Relaxed structures: F-43m AlAs(110) on Fm-3m Tl2PtCl6(110)

3 cells of AlAs(110) on 1 of Tl2PtCl6(110), with [1-1-2] along [1-10]; the film is strained by −1.2% and −1.2% in the plane and +0.8% along its normal. The learned potential PET-MAD placed the film on the substrate, for up to three pairs of terminations. DFT then relaxed up to 6 Å on each side of the interface, with the rest of the substrate held and the rest of the film rigid, and the same atoms of each slab alone.

The interface (27 Al, 27 As, 36 Cl, 6 Pt and 12 Tl atoms), relaxed in r2SCAN+rVV10:
108
Lattice="6.8572 0 0 0 9.6976 0 0 0 53.76" pbc="T T F"
Cl 1.765 4.833 7.313
Cl 5.082 4.837 7.308
Pt 3.426 4.846 8.938
Cl 3.422 7.182 8.947
Tl 0.007 2.535 9.016
Cl 3.429 2.512 8.968
Tl 0.001 7.185 8.993
Cl 1.784 4.849 10.613
Cl 5.069 4.851 10.611
Cl 1.653 0.001 10.787
Cl 5.2 9.696 10.792
Pt 0 0 12.437
Cl 6.855 2.333 12.436
Tl 3.427 2.435 12.427
Tl 3.433 7.269 12.421
Cl 0.001 7.366 12.438
Cl 1.646 0 14.088
Cl 5.212 0 14.088
Cl 1.783 4.849 14.226
Cl 5.074 4.849 14.226
Tl 0 2.424 15.871
Cl 3.429 2.521 15.871
Pt 3.429 4.849 15.871
Cl 3.429 7.176 15.871
Tl 0 7.273 15.871
Cl 1.783 4.849 17.517
Cl 5.074 4.849 17.517
Cl 1.646 0 17.654
Cl 5.212 0 17.654
Pt 0 0 19.3
Cl 0 2.327 19.3
Tl 3.429 2.424 19.3
Tl 3.429 7.273 19.3
Cl 0 7.37 19.3
Cl 1.646 0 20.946
Cl 5.212 0 20.946
Cl 1.783 4.849 21.083
Cl 5.074 4.849 21.083
Cl 3.447 2.503 22.681
Pt 3.435 4.841 22.73
Tl 0.056 7.367 22.701
Tl 0.085 2.273 22.837
Cl 3.415 7.158 22.78
Cl 1.739 4.806 24.349
Cl 5.055 4.852 24.407
Cl 1.762 9.566 24.379
Cl 5.096 9.282 25.538
Tl 3.26 2.172 25.736
Tl 2.759 7.423 26.047
Cl 6.741 2.282 26.108
Pt 6.691 0.202 27.048
Cl 6.541 7.802 28.127
Cl 1.664 0.795 28.362
Cl 4.498 2.263 28.902
As 0.874 4.397 29.755
As 3.168 7.544 29.778
Al 5.437 8.256 30.057
Al 1.041 2.036 30.161
As 5.652 1.031 30.373
Al 2.999 5.251 30.443
Al 6.808 5.072 31.937
Al 2.236 8.278 31.933
As 6.748 7.54 32.015
As 2.147 1.033 32.091
As 4.476 4.31 32.115
Al 4.397 1.894 32.269
Al 1.04 1.877 34.107
As 1.006 4.317 34.058
Al 3.317 5.119 34.12
As 3.285 7.551 34.061
Al 5.613 8.282 34.073
As 5.619 1.024 34.165
As 2.167 1.061 36.117
Al 4.465 1.859 36.117
As 4.452 4.294 36.117
Al 6.75 5.092 36.117
As 6.738 7.527 36.117
Al 2.179 8.324 36.117
As 5.595 1.061 38.136
Al 1.036 1.859 38.136
As 1.024 4.294 38.136
Al 3.322 5.092 38.136
As 3.31 7.527 38.136
Al 5.607 8.324 38.136
As 2.167 1.061 40.155
Al 4.465 1.859 40.155
As 4.452 4.294 40.155
Al 6.75 5.092 40.155
As 6.738 7.527 40.155
Al 2.179 8.324 40.155
Al 1.022 1.872 42.148
Al 3.308 5.105 42.148
Al 5.594 8.337 42.148
As 5.572 1.08 42.195
As 1 4.312 42.195
As 3.286 7.545 42.195
As 2.173 1.06 44.16
As 4.458 4.293 44.16
As 6.744 7.525 44.16
Al 4.478 1.854 44.287
Al 6.764 5.087 44.287
Al 2.192 8.319 44.287
Al 0.678 2.116 45.733
Al 2.964 5.349 45.733
Al 5.249 8.581 45.733
As 5.446 1.169 46.435
As 0.875 4.401 46.435
As 3.161 7.634 46.435

The strained slab of F-43m AlAs(110) alone (27 Al and 27 As atoms), relaxed in r2SCAN+rVV10:
54
Lattice="6.8572 0 0 0 9.6976 0 0 0 30.24" pbc="T T F"
As 5.453 1.164 6.815
As 0.881 4.395 6.815
As 3.168 7.628 6.816
Al 0.696 2.102 7.502
Al 2.982 5.334 7.502
Al 5.268 8.568 7.502
Al 4.488 1.847 8.97
Al 6.774 5.08 8.97
Al 2.202 8.313 8.97
As 2.181 1.054 9.087
As 4.467 4.286 9.088
As 6.752 7.519 9.088
As 5.579 1.075 11.056
Al 1.034 1.865 11.105
As 1.008 4.307 11.057
Al 3.32 5.098 11.104
As 3.294 7.539 11.057
Al 5.606 8.331 11.105
As 2.174 1.058 13.1
Al 4.472 1.856 13.101
As 4.46 4.291 13.1
Al 6.758 5.089 13.101
As 6.746 7.523 13.1
Al 2.186 8.321 13.101
As 5.603 1.058 15.119
Al 1.043 1.856 15.12
As 1.031 4.291 15.119
Al 3.329 5.089 15.12
As 3.317 7.523 15.119
Al 5.615 8.321 15.12
As 2.174 1.058 17.138
Al 4.472 1.856 17.138
As 4.46 4.291 17.138
Al 6.758 5.089 17.138
As 6.746 7.523 17.138
Al 2.186 8.321 17.138
Al 1.03 1.869 19.131
Al 3.315 5.102 19.131
Al 5.601 8.334 19.131
As 5.579 1.077 19.178
As 1.008 4.309 19.178
As 3.294 7.542 19.178
As 2.18 1.057 21.143
As 4.466 4.29 21.143
As 6.751 7.522 21.143
Al 4.486 1.851 21.27
Al 6.771 5.084 21.27
Al 2.2 8.316 21.27
Al 0.685 2.113 22.716
Al 2.971 5.346 22.716
Al 5.257 8.578 22.716
As 5.454 1.166 23.418
As 0.882 4.398 23.418
As 3.168 7.631 23.418
